Relaxed structures: P21/m V2O5(001) on I41/amd LuVO4(100)

2 cells of V2O5(001) on 1 of LuVO4(100), with [100] along [001]; the film is strained by −0.9% and −2.1% in the plane and +3.0% along its normal. The learned potential PET-MAD placed the film on the substrate, for up to three pairs of terminations. DFT then relaxed up to 6 Å on each side of the interface, with the rest of the substrate held and the rest of the film rigid, and the same atoms of each slab alone.

The interface (12 Lu, 108 O and 36 V atoms), relaxed in r2SCAN+rVV10:
156
Lattice="6.1948 0 0 0 6.9453 0 0 0 56" pbc="T T F"
O 5.841 0.002 6.726
O 5.006 3.467 6.726
O 3.526 1.289 7.858
O 1.124 2.176 7.855
V 6.175 3.471 7.901
O 1.127 4.762 7.853
O 3.53 5.65 7.854
V 4.675 6.943 7.903
Lu 3.127 3.471 8.061
Lu 1.526 6.943 8.061
O 5.135 3.471 9.287
O 5.713 6.94 9.289
O 2.656 3.472 10.182
O 1.995 6.941 10.184
V 3.088 -0.001 11.495
Lu 6.176 0.002 11.464
O 4.177 1.303 11.493
O 0.476 2.168 11.492
V 1.562 3.473 11.493
Lu 4.672 3.473 11.462
O 0.471 4.775 11.494
O 4.173 5.638 11.498
O 2.002 0 12.802
O 2.644 3.473 12.802
O 5.741 0 13.655
O 5.1 3.473 13.655
Lu 1.549 0 14.965
V 4.646 0 14.965
O 3.551 1.31 14.965
O 1.095 2.163 14.965
V 0 3.473 14.965
Lu 3.097 3.473 14.965
O 1.095 4.782 14.965
O 3.551 5.636 14.965
O 5.741 0 16.274
O 5.1 3.473 16.274
O 2.002 0 17.128
O 2.644 3.473 17.128
Lu 0 0 18.437
V 3.097 0 18.437
O 4.192 1.31 18.437
O 0.454 2.163 18.437
V 1.549 3.473 18.437
Lu 4.646 3.473 18.437
O 0.454 4.782 18.437
O 4.192 5.636 18.437
O 2.002 0 19.747
O 2.644 3.473 19.747
O 5.741 0 20.6
O 5.1 3.473 20.6
Lu 1.547 0.001 21.916
V 4.64 0.001 21.9
O 3.548 1.306 21.898
O 1.087 2.169 21.906
Lu 3.082 3.473 21.929
V 6.188 3.473 21.909
O 1.087 4.777 21.906
O 3.548 5.64 21.899
O 5.738 0.001 23.207
O 5.083 3.473 23.214
O 1.993 0.002 24.063
O 2.621 3.474 24.085
Lu 0.002 0.002 25.333
Lu 4.625 3.474 25.346
V 3.063 0.002 25.413
O 4.197 1.306 25.437
V 1.568 3.474 25.448
O 4.197 5.642 25.437
O 0.429 2.171 25.484
O 0.428 4.778 25.484
O 1.926 0.002 26.623
O 2.711 3.474 26.657
O 5.417 0.001 27.681
O 5.272 3.474 27.706
O 1.318 3.48 29.128
O 1.337 0.007 29.173
V 5.704 0.002 29.235
V 5.67 3.475 29.234
O 5.661 1.741 29.864
O 5.661 5.212 29.865
O 3.83 0.006 29.982
O 3.81 3.479 29.993
V 2.278 3.481 30.547
V 2.313 0.008 30.577
O 1.977 1.747 31.07
O 1.977 5.215 31.07
O 0.164 0.003 31.505
O 0.174 3.475 31.49
V 6.064 1.738 32.014
V 6.063 5.21 32.014
O 4.53 1.743 32.554
O 4.53 5.205 32.554
O 2.693 0.015 32.689
O 2.689 3.488 32.699
V 2.675 1.772 33.331
V 2.674 5.239 33.331
O 0.819 1.736 33.439
O 0.819 5.206 33.439
O 3.038 1.802 34.849
O 3.038 5.275 34.849
O 5.317 3.38 34.882
O 5.317 6.852 34.882
O 1.308 3.47 36.313
O 1.308 6.943 36.313
V 5.651 3.438 36.421
V 5.651 6.911 36.421
O 5.636 1.735 37.064
O 5.636 5.207 37.064
O 3.782 0.075 37.158
O 3.782 3.547 37.158
V 2.268 3.446 37.741
V 2.268 6.919 37.741
O 1.974 1.715 38.261
O 1.974 5.188 38.261
O 0.16 3.47 38.671
O 0.16 6.942 38.671
V 6.056 1.739 39.193
V 6.056 5.212 39.193
O 4.546 1.634 39.777
O 4.546 5.106 39.777
O 2.691 3.448 39.872
O 2.691 6.92 39.872
V 2.668 1.743 40.515
V 2.668 5.216 40.515
O 0.818 1.714 40.623
O 0.818 5.187 40.623
O 3.002 1.802 42.054
O 5.28 3.38 42.087
O 3.002 5.275 42.054
O 5.28 6.852 42.087
O 1.271 3.47 43.518
O 1.271 6.943 43.518
V 5.614 3.421 43.613
V 5.614 6.893 43.613
O 5.599 1.713 44.243
O 5.599 5.185 44.243
O 3.754 3.468 44.399
O 3.754 6.941 44.399
V 2.224 3.466 44.941
V 2.224 6.938 44.941
O 1.917 1.727 45.451
O 1.917 5.2 45.451
O 0.118 3.459 45.898
O 0.118 6.931 45.898
V 6.019 1.722 46.42
V 6.019 5.194 46.42
O 4.489 1.724 46.958
O 4.489 5.197 46.958
O 2.637 3.459 47.092
O 2.637 6.932 47.092
V 2.625 1.719 47.733
V 2.625 5.191 47.733
O 0.759 1.724 47.85
O 0.759 5.197 47.85
O 3.016 1.717 49.238
O 3.016 5.189 49.238

The strained slab of P21/m V2O5(001) alone (60 O and 24 V atoms), relaxed in r2SCAN+rVV10:
84
Lattice="6.1948 0 0 0 6.9453 0 0 0 34.56" pbc="T T F"
O 5.213 3.47 6.534
O 5.213 6.942 6.534
O 1.292 0.005 7.919
O 1.293 3.478 7.919
V 5.622 3.471 8.036
V 5.622 6.944 8.036
O 5.61 1.737 8.674
O 5.61 5.21 8.674
O 3.764 0.004 8.817
O 3.764 3.476 8.817
V 2.229 0.007 9.354
V 2.229 3.48 9.355
O 1.923 1.743 9.866
O 1.923 5.216 9.866
O 0.139 0.001 10.301
O 0.139 3.473 10.301
V 6.019 1.736 10.814
V 6.019 5.208 10.814
O 4.486 1.736 11.356
O 4.486 5.21 11.356
O 2.643 0.016 11.502
O 2.643 3.489 11.502
V 2.631 1.772 12.138
V 2.631 5.245 12.138
O 0.773 1.735 12.24
O 0.773 5.207 12.24
O 2.986 1.812 13.659
O 5.264 3.39 13.692
O 2.986 5.285 13.659
O 5.264 6.862 13.692
O 1.256 0.008 15.123
O 1.256 3.48 15.123
V 5.599 3.448 15.231
V 5.599 6.921 15.231
O 5.584 1.745 15.874
O 5.584 5.217 15.874
O 3.729 0.085 15.968
O 3.729 3.557 15.968
V 2.215 3.456 16.551
V 2.215 6.929 16.551
O 1.921 1.725 17.071
O 1.921 5.198 17.071
O 0.107 0.007 17.481
O 0.107 3.48 17.481
V 6.004 1.749 18.003
V 6.004 5.222 18.003
O 4.493 1.644 18.587
O 4.493 5.116 18.587
O 2.638 3.458 18.682
O 2.638 6.93 18.682
V 2.616 1.753 19.325
V 2.616 5.226 19.325
O 0.766 1.725 19.433
O 0.766 5.197 19.433
O 2.949 1.812 20.864
O 5.227 3.39 20.897
O 2.949 5.285 20.864
O 5.227 6.862 20.897
O 1.219 0.008 22.328
O 1.219 3.48 22.328
V 5.561 3.431 22.423
V 5.561 6.903 22.423
O 5.546 1.723 23.053
O 5.546 5.196 23.053
O 3.701 0.006 23.209
O 3.701 3.479 23.209
V 2.171 0.003 23.751
V 2.171 3.476 23.751
O 1.864 1.738 24.261
O 1.864 5.21 24.261
O 0.065 3.469 24.708
O 0.065 6.941 24.708
V 5.966 1.732 25.23
V 5.966 5.205 25.23
O 4.436 1.734 25.768
O 4.436 5.207 25.768
O 2.584 3.47 25.902
O 2.584 6.942 25.902
V 2.573 1.729 26.543
V 2.573 5.201 26.543
O 0.706 1.734 26.66
O 0.706 5.207 26.66
O 2.963 1.727 28.048
O 2.963 5.2 28.048
